Relaxed structures from a DFT study of randomly placed Pd vacancies in Pd2Si (P-62m); 3.2 per 100 lattice sites, or 5% of the Pd sites

They can include metastable forms, forms that only their symmetry keeps from distorting, and reference structures, such as a clean host or a free molecule. Many lattices were held, and may come from another functional. Learned potentials proposed many of the starting structures, and made any amorphous part.

A periodic cell (120 Pd and 63 Si atoms), relaxed in PBEsol with the lattice free:
183
Lattice="0.0205 -11.2835 6.7652 -9.7125 5.6578 6.7626 -9.6847 -5.6175 -10.1376" pbc="T T T"
Si -9.621 -5.626 -8.39
Pd -11.41 -5.62 -6.776
Si -12.9 -3.739 -6.791
Si -9.655 -9.388 -6.71
Pd -8.815 -7.1 -6.608
Pd -8.83 -4.159 -6.603
Pd -10.359 -11.288 -5.088
Pd -7.635 -9.066 -5.075
Pd -14.219 -2.173 -5.065
Pd -11.078 -7.709 -4.964
Pd -13.508 -5.585 -4.924
Si -9.828 -5.626 -4.948
Pd -11.099 -3.534 -4.938
Si -9.652 -13.177 -3.418
Pd -12.024 -12.781 -3.373
Pd -8.16 -11.26 -3.385
Pd -12.014 -9.787 -3.391
Si -9.646 -9.35 -3.392
Si -6.428 -7.577 -3.427
Si -12.914 -7.489 -3.385
Pd -8.758 -7.095 -3.415
Pd -5.089 -5.62 -3.447
Pd -8.786 -4.158 -3.41
Si -12.936 -3.733 -3.351
Si -6.455 -3.685 -3.391
Si -9.689 -1.889 -3.385
Si -16.169 -1.833 -3.363
Pd -12.07 -1.447 -3.358
Pd -15.32 -4.076 -3.345
Pd -11.029 -7.721 -1.824
Pd -13.497 -5.627 -1.842
Si -9.737 -5.624 -1.798
Pd -11.033 -3.508 -1.806
Pd -10.859 -14.673 -1.67
Pd -7.794 -13.502 -1.679
Si -12.869 -11.257 -1.673
Pd -10.357 -11.264 -1.675
Si -6.447 -11.235 -1.695
Pd -14.161 -9.045 -1.716
Pd -7.653 -9 -1.698
Pd -4.612 -7.79 -1.713
Si -16.182 -5.626 -1.713
Pd -4.534 -3.447 -1.742
Pd -7.708 -2.257 -1.697
Pd -17.459 -3.393 -1.626
Pd -14.219 -2.154 -1.64
Pd -16.874 0.029 -1.613
Si -12.935 0.042 -1.614
Pd -10.417 0.045 -1.644
Pd -5.588 -12.74 -0.075
Si -9.658 -9.366 -0.059
Pd -15.263 -7.108 -0.059
Pd -8.879 -7.097 -0.056
Si -9.68 -1.887 -0.054
Pd -5.575 -1.484 -0.053
Si -6.455 -14.999 -0.008
Pd -12.012 -12.775 0.049
Pd -8.157 -11.258 -0.005
Pd -14.626 -11.246 -0.012
Pd -5.548 -9.779 0.015
Pd -12.015 -9.714 0.014
Si -16.121 -9.366 0.041
Si -12.889 -7.486 -0.023
Si -6.492 -7.523 0.046
Pd -17.852 -5.656 0.003
Pd -11.392 -5.627 -0.024
Pd -5.027 -5.605 -0.049
Pd -15.221 -4.199 -0.008
Pd -8.889 -4.158 -0.04
Pd -2.393 -4.108 -0.023
Si -12.888 -3.765 -0.016
Si -6.505 -3.729 0.009
Si -16.158 -1.912 0.004
Si -3.213 -1.869 -0.005
Pd -12.041 -1.514 0.027
Pd -8.159 -0.024 -0.04
Pd -1.677 -0.028 0.045
Si -9.648 -13.163 0.077
Pd -14.723 0.03 0.098
Pd -7.198 -5.635 1.649
Pd -7.662 -13.472 1.722
Pd -3.925 -11.353 1.685
Pd -16.831 -11.336 1.671
Si -6.464 -11.273 1.695
Si -12.906 -11.238 1.701
Pd -10.357 -11.227 1.71
Pd -14.183 -9.027 1.699
Pd -7.789 -9.038 1.69
Pd -17.347 -7.836 1.731
Pd -4.498 -7.801 1.66
Si -16.088 -5.673 1.708
Si -9.753 -5.634 1.748
Si -3.243 -5.614 1.671
Pd -4.519 -3.417 1.698
Pd -14.224 -2.201 1.685
Pd -7.735 -2.237 1.674
Pd -1.217 -2.245 1.729
Si -6.471 -0.051 1.699
Pd -3.929 -0.057 1.69
Si -12.952 0.021 1.702
Pd -10.361 0.008 1.707
Pd -14.264 2.288 1.688
Pd -11.055 -7.705 1.827
Pd -13.475 -5.695 1.833
Pd -11.088 -3.536 1.796
Pd -18.507 -9.799 3.337
Pd -5.584 -9.741 3.327
Si -3.194 -9.409 3.295
Pd -2.354 -7.159 3.341
Pd -12.067 1.597 3.274
Si -3.207 -13.114 3.38
Pd -5.573 -12.709 3.444
Pd -8.18 -11.253 3.435
Pd -14.632 -11.248 3.411
Pd -12.054 -9.75 3.418
Si -16.138 -9.391 3.416
Si -9.686 -9.341 3.426
Si -6.47 -7.495 3.383
Pd -8.843 -7.079 3.447
Pd -4.983 -5.633 3.392
Pd -15.239 -4.166 3.375
Pd -8.882 -4.135 3.4
Pd -2.36 -4.14 3.402
Si -12.873 -3.791 3.427
Si -6.493 -3.765 3.397
Si -9.728 -1.901 3.385
Si -3.228 -1.891 3.37
Pd -12.103 -1.486 3.402
Pd -8.175 -0.066 3.442
Pd -5.58 1.483 3.368
Si -9.67 1.884 3.375
Si -12.871 -7.459 3.467
Pd -15.265 -7.144 3.477
Pd -5.61 -1.511 3.451
Pd -13.462 -5.585 4.999
Si -13.011 0.064 5.011
Pd -10.445 0.087 5.036
Pd -7.73 2.272 5.008
Pd -10.985 3.465 4.986
Si -6.4 -11.194 5.081
Pd -3.836 -11.166 5.053
Pd -14.173 -9.087 5.14
Pd -1.315 -9.128 5.055
Pd -7.667 -9.004 5.1
Pd -4.49 -7.869 5.065
Pd -11.025 -7.728 5.078
Si -3.221 -5.674 5.062
Si -9.729 -5.583 5.136
Pd -10.988 -3.476 5.094
Pd -4.495 -3.439 5.101
Si -6.431 0.038 5.088
Pd -7.229 -5.466 5.2
Pd -7.786 -2.311 5.203
Si -9.645 -9.405 6.743
Si -9.713 -1.852 6.654
Pd -12.111 -1.451 6.703
Pd -8.205 0.047 6.711
Pd -5.568 -9.758 6.829
Si -3.181 -9.417 6.826
Si -12.923 -7.479 6.789
Si -6.468 -7.499 6.806
Pd -8.851 -7.131 6.817
Pd -4.922 -5.664 6.761
Si -12.887 -3.732 6.846
Si -6.472 -3.74 6.75
Pd -5.612 -1.488 6.759
Si -9.721 1.908 6.758
Pd -8.856 4.143 6.765
Pd -12.01 -9.689 6.875
Pd -11.387 -5.615 6.864
Si -9.561 -5.441 8.338
Pd -10.742 -3.3 8.33
Pd -7.837 -2.288 8.286
Pd -7.169 -5.44 8.351
Pd -10.398 0.041 8.428
Pd -7.796 -9.147 8.46
Pd -4.468 -7.837 8.485
Pd -8.848 -7.108 9.982
Pd -11.355 -5.62 9.967
Si -6.459 -7.528 10.091
Pd -8.805 -4.113 10.195
Si -9.688 -1.881 10.192
Si -9.716 -5.69 11.777

A periodic cell (120 Pd and 63 Si atoms), relaxed in PBEsol with the lattice free:
183
Lattice="-9.6533 5.5977 -6.8068 -6.4581 -11.2315 -3.401 -6.4438 -0.0118 13.6155" pbc="T T T"
Si -16.112 -5.622 -8.539
Pd -13.63 -5.624 -8.533
Pd -14.143 -2.261 -8.539
Pd -11.986 1.487 -6.91
Si -12.914 -7.484 -6.805
Pd -11.398 -5.608 -6.844
Pd -15.272 -4.141 -6.766
Si -12.9 -3.736 -6.812
Pd -12.021 -1.468 -6.819
Pd -10.985 -7.788 -5.123
Pd -13.575 -5.656 -5.092
Si -9.675 -5.595 -5.126
Pd -10.937 -3.413 -5.137
Pd -14.177 -2.174 -5.096
Si -12.891 0.034 -5.089
Pd -10.371 0.05 -5.103
Pd -7.715 2.226 -5.104
Pd -10.948 3.377 -5.105
Si -16.164 -5.634 -5.047
Si -6.441 -7.521 -3.457
Pd -8.807 -7.141 -3.467
Si -9.637 -9.392 -3.444
Si -12.882 -7.487 -3.395
Pd -15.264 -7.129 -3.382
Pd -11.363 -5.589 -3.376
Pd -15.23 -4.14 -3.4
Pd -8.85 -4.117 -3.368
Si -12.872 -3.74 -3.439
Si -6.462 -3.741 -3.387
Si -16.086 -1.903 -3.418
Si -9.68 -1.875 -3.426
Pd -12.039 -1.497 -3.421
Pd -5.596 -1.485 -3.427
Pd -8.182 -0.004 -3.389
Pd -5.61 1.49 -3.388
Si -9.671 1.876 -3.362
Pd -8.838 4.129 -3.381
Pd -14.615 -0.03 -3.259
Pd -12.025 1.45 -3.294
Pd -17.891 -5.618 -3.243
Pd -3.831 -0.025 -1.815
Pd -7.706 -9.039 -1.735
Pd -10.925 -7.839 -1.712
Si -9.656 -5.653 -1.696
Pd -7.143 -5.668 -1.724
Si -16.079 -5.625 -1.675
Pd -13.563 -5.635 -1.676
Pd -17.297 -3.357 -1.674
Pd -4.514 -3.403 -1.724
Pd -7.707 -2.212 -1.686
Si -6.443 -0.019 -1.701
Pd -7.75 2.187 -1.693
Pd -11.032 -3.338 -1.554
Pd -14.019 -2.286 -1.592
Pd -10.406 -0.217 -1.58
Si -12.843 -0.129 -1.594
Pd -14.207 2.227 -1.649
Pd -10.978 3.419 -1.625
Pd -17.916 -5.653 -0.127
Pd -1.661 -0.041 -0.085
Si -9.665 -9.365 0.015
Si -12.876 -7.512 0.009
Si -6.439 -7.488 0.011
Pd -15.256 -7.15 0.012
Pd -8.8 -7.126 0.036
Pd -11.358 -5.648 0.026
Pd -4.927 -5.606 -0.023
Pd -8.794 -4.152 0.001
Si -19.3 -3.718 -0.004
Si -6.432 -3.738 -0.019
Si -16.042 -1.921 0.028
Si -9.703 -1.916 0.022
Si -3.189 -1.874 -0.034
Pd -5.553 -1.486 0
Pd -14.617 -0.018 -0.026
Pd -8.149 -0.016 0.013
Pd -12.058 1.427 0.037
Pd -5.56 1.486 -0.039
Si -9.681 1.825 0.031
Pd -15.236 -4.179 0.072
Si -12.867 -3.74 0.078
Si -12.887 3.703 0.084
Pd -20.086 -5.86 1.528
Pd -10.983 -3.348 1.607
Pd -10.407 -0.215 1.625
Si -16.177 -5.685 1.684
Pd -13.561 -5.713 1.731
Si -9.647 -5.61 1.729
Pd -17.448 -3.485 1.66
Pd -4.46 -3.424 1.726
Pd -14.113 -2.173 1.69
Pd -7.683 -2.219 1.703
Si -12.918 -0.075 1.708
Si -6.421 0.014 1.693
Pd -3.865 0.026 1.661
Pd -7.703 2.182 1.708
Pd -10.918 3.337 1.711
Pd -7.782 -9.061 1.765
Pd -10.945 -7.848 1.781
Pd -7.09 -5.595 1.755
Pd -16.666 0.015 1.798
Pd -14.228 2.13 1.882
Pd -15.275 -4.147 3.34
Si -16.073 -1.859 3.306
Pd -18.47 -1.518 3.345
Pd -15.274 -7.165 3.419
Pd -17.877 -5.645 3.388
Pd -11.35 -5.585 3.433
Pd -8.784 -4.112 3.423
Si -19.356 -3.762 3.371
Si -12.905 -3.751 3.435
Si -6.408 -3.705 3.385
Si -3.203 -1.883 3.435
Pd -12.062 -1.529 3.429
Pd -5.538 -1.44 3.391
Pd -8.125 -0.021 3.428
Pd -1.712 -0.005 3.407
Pd -12.01 1.405 3.379
Pd -5.555 1.477 3.42
Si -16.097 1.847 3.379
Si -9.64 1.83 3.437
Si -12.937 3.646 3.353
Si -9.679 -9.307 3.473
Si -12.868 -7.51 3.472
Pd -8.764 -7.038 3.456
Si -9.653 -1.872 3.45
Pd -12.044 -9.777 3.599
Pd -16.674 -0.057 4.934
Pd -14.281 2.138 4.896
Pd -14.321 -2.088 4.994
Si -13.015 -0.008 5.007
Pd -17.432 -7.851 5.094
Pd -10.837 -7.821 5.142
Si -16.131 -5.626 5.073
Pd -13.591 -5.628 5.072
Si -9.59 -5.558 5.143
Pd -17.397 -3.413 5.078
Pd -10.882 -3.393 5.142
Pd -7.577 -2.249 5.122
Si -19.313 -0.052 5.068
Pd -10.343 -0.037 5.11
Pd -7.65 2.18 5.148
Pd -10.966 3.395 5.064
Pd -14.327 -9.191 5.225
Si -6.371 -0.001 5.179
Pd -3.894 0.01 5.205
Pd -12.001 -9.749 6.749
Pd -12.07 1.466 6.741
Pd -15.289 4.088 6.724
Si -12.907 -7.507 6.77
Pd -15.272 -7.105 6.796
Pd -8.711 -7.017 6.812
Pd -11.386 -5.614 6.774
Pd -15.25 -4.119 6.762
Si -12.889 -3.739 6.793
Si -16.106 -1.867 6.819
Si -9.664 -1.877 6.794
Pd -12.071 -1.475 6.768
Pd -8.126 -0.063 6.843
Pd -14.606 0.015 6.804
Si -9.666 1.819 6.764
Si -16.094 1.865 6.807
Si -12.924 3.714 6.798
Pd -8.719 -4.089 6.86
Si -6.382 -3.664 6.873
Pd -5.547 -1.421 7.012
Pd -14.258 -9.184 8.353
Pd -10.956 -7.809 8.45
Pd -13.587 -5.598 8.502
Si -9.67 -5.594 8.485
Pd -10.976 -3.415 8.476
Pd -14.166 -2.224 8.511
Si -12.884 0.007 8.501
Pd -10.291 0.004 8.582
Pd -7.665 -2.118 8.745
Si -6.548 -0.051 8.73
Pd -12.053 -9.795 10.071
Pd -11.39 -5.633 10.197
Pd -8.849 -4.138 10.201
Si -9.641 -1.819 10.183
Si -9.682 1.822 10.226
Pd -7.666 -2.12 11.653
Si -6.443 -0.094 11.662

A periodic cell (120 Pd and 63 Si atoms), relaxed in PBEsol with the lattice free:
183
Lattice="-9.7055 5.5817 3.3895 0.0124 11.1926 -10.1806 -9.7297 -5.6126 -10.1864" pbc="T T T"
Si -9.708 5.568 -18.678
Pd -8.854 4.014 -17.066
Pd -11.437 5.531 -17.003
Pd -8.835 7.047 -16.978
Si -16.167 9.323 -17.015
Si -9.756 1.805 -16.887
Si -12.968 7.426 -16.948
Pd -10.967 3.377 -15.259
Pd -13.669 5.524 -15.279
Si -9.706 5.531 -15.286
Pd -7.171 5.545 -15.256
Pd -10.989 7.746 -15.304
Pd -14.309 9.028 -15.285
Pd -7.731 8.991 -15.309
Pd -16.842 11.105 -15.292
Pd -12.144 1.477 -13.584
Si -9.742 1.833 -13.585
Si -13.012 3.708 -13.569
Si -6.464 3.714 -13.551
Pd -11.477 5.581 -13.565
Pd -15.333 7.037 -13.586
Pd -8.865 7.068 -13.596
Si -12.972 7.446 -13.637
Si -6.482 7.434 -13.557
Si -16.173 9.291 -13.556
Si -9.726 9.304 -13.613
Pd -12.108 9.683 -13.63
Pd -5.61 9.675 -13.553
Pd -14.665 11.186 -13.556
Pd -15.411 4.051 -13.506
Pd -8.845 4.058 -13.538
Si -12.977 0.001 -11.864
Pd -10.408 0.01 -11.902
Pd -11.016 3.383 -11.885
Si -9.741 5.596 -11.889
Pd -7.182 5.604 -11.868
Pd -17.451 7.768 -11.917
Pd -11.016 7.803 -11.882
Pd -14.2 8.961 -11.874
Pd -7.756 8.984 -11.873
Si -12.95 11.136 -11.86
Pd -10.416 11.095 -11.883
Si -6.48 11.193 -11.89
Pd -14.235 13.367 -11.876
Pd -7.584 2.191 -11.772
Pd -13.722 5.383 -11.779
Si -16.193 5.521 -11.825
Pd -4.337 7.84 -11.788
Pd -14.326 2.244 -11.731
Si -9.717 -1.888 -10.187
Pd -12.085 -1.524 -10.216
Pd -14.696 -0.039 -10.164
Pd -8.183 -0.045 -10.237
Pd -12.086 1.477 -10.184
Si -9.687 1.845 -10.231
Si -16.159 1.872 -10.169
Si -19.404 3.696 -10.152
Si -13.002 3.727 -10.157
Si -6.455 3.692 -10.222
Pd -8.87 4.106 -10.211
Pd -17.886 5.566 -10.192
Pd -11.451 5.598 -10.178
Pd -4.955 5.622 -10.197
Pd -15.314 7.049 -10.187
Pd -8.873 7.083 -10.185
Si -12.965 7.437 -10.184
Si -6.475 7.472 -10.19
Si -9.724 9.323 -10.17
Si -3.206 9.304 -10.183
Pd -5.629 9.717 -10.167
Pd -8.205 11.219 -10.19
Pd -1.702 11.192 -10.173
Pd -12.059 12.678 -10.221
Pd -5.647 12.684 -10.205
Si -9.71 13.052 -10.198
Pd -12.107 9.696 -10.088
Pd -14.637 11.165 -10.102
Si -6.455 0.086 -8.565
Pd -7.618 2.211 -8.626
Pd -14.258 2.298 -8.611
Pd -4.593 3.294 -8.644
Pd -17.308 3.35 -8.629
Si -3.2 5.706 -8.578
Pd -4.343 7.836 -8.581
Pd -1.316 8.86 -8.607
Pd -10.998 -3.418 -8.477
Pd -14.2 -2.262 -8.479
Pd -7.753 -2.197 -8.472
Pd -16.927 -0.052 -8.497
Si -12.927 -0.025 -8.506
Pd -10.401 -0.017 -8.495
Pd -10.972 3.385 -8.508
Si -16.125 5.543 -8.523
Pd -13.685 5.574 -8.465
Si -9.719 5.587 -8.479
Pd -7.177 5.601 -8.521
Pd -7.788 9.001 -8.474
Si -6.492 11.218 -8.463
Pd -3.935 11.218 -8.487
Pd -10.968 7.774 -8.423
Si -12.874 11.272 -8.389
Pd -10.427 11.276 -8.4
Pd -7.739 13.386 -8.43
Pd -11.009 14.507 -8.377
Pd -14.237 8.863 -8.342
Pd -14.668 0.031 -6.867
Pd -2.424 4.137 -6.901
Pd -4.957 5.588 -6.85
Si -6.483 -3.72 -6.795
Si -9.703 -1.866 -6.807
Pd -12.101 -1.505 -6.774
Pd -5.599 -1.454 -6.839
Pd -8.181 0.056 -6.809
Pd -18.548 1.475 -6.802
Pd -12.109 1.514 -6.809
Pd -5.652 1.505 -6.755
Si -16.194 1.865 -6.793
Si -9.726 1.87 -6.828
Si -3.261 1.883 -6.793
Si -12.968 3.745 -6.751
Si -6.471 3.731 -6.817
Pd -15.331 4.11 -6.784
Pd -8.835 4.081 -6.811
Si -12.966 7.423 -6.802
Si -6.474 7.441 -6.828
Si -3.243 9.312 -6.78
Pd -12.06 9.713 -6.757
Pd -5.623 9.68 -6.823
Si -9.766 13.041 -6.829
Pd -11.407 5.538 -6.737
Pd -8.82 7.036 -6.735
Pd -2.402 7.079 -6.732
Si -9.693 9.319 -6.731
Pd -8.181 11.213 -6.72
Pd -5.64 12.678 -6.714
Pd -8.821 15.246 -6.729
Pd -13.702 5.741 -5.184
Pd -10.443 11.396 -5.152
Si -12.976 0.012 -5.112
Pd -10.409 -0.005 -5.111
Si -6.487 -0.017 -5.089
Pd -3.934 -0.021 -5.091
Pd -14.228 2.181 -5.092
Pd -4.471 3.391 -5.088
Pd -0.691 5.49 -5.085
Si -3.25 5.555 -5.095
Pd -10.956 7.767 -5.092
Pd -4.573 7.782 -5.094
Pd -7.745 8.982 -5.061
Si -6.467 11.156 -5.062
Pd -7.813 2.278 -4.959
Pd -10.832 3.344 -4.985
Pd -7.205 5.428 -4.991
Si -9.649 5.51 -4.998
Si -9.747 9.339 -3.478
Pd -8.211 -0.027 -3.399
Pd -12.101 1.455 -3.372
Pd -5.605 1.476 -3.407
Si -3.216 1.843 -3.398
Si -9.694 1.862 -3.397
Si -12.935 3.705 -3.391
Si -6.503 3.713 -3.396
Pd -2.379 4.099 -3.351
Pd -11.445 5.583 -3.413
Pd -4.937 5.604 -3.374
Si -6.467 7.424 -3.388
Pd -8.179 11.174 -3.387
Pd -8.811 7.103 -3.347
Pd -7.801 2.28 -1.836
Pd -10.817 3.36 -1.827
Pd -7.198 5.436 -1.787
Si -9.664 5.528 -1.785
Pd -3.922 0.005 -1.701
Pd -1.229 2.165 -1.735
Pd -4.528 3.394 -1.698
Pd -10.956 7.839 -1.728
Pd -8.782 7.09 -0.121
Si -3.253 1.854 -0.027
Si -12.947 3.707 -0.039
Si -6.494 3.725 0.022
Pd -8.872 4.083 0.012
Pd -11.397 5.536 -0.048
Si -9.696 5.583 1.689
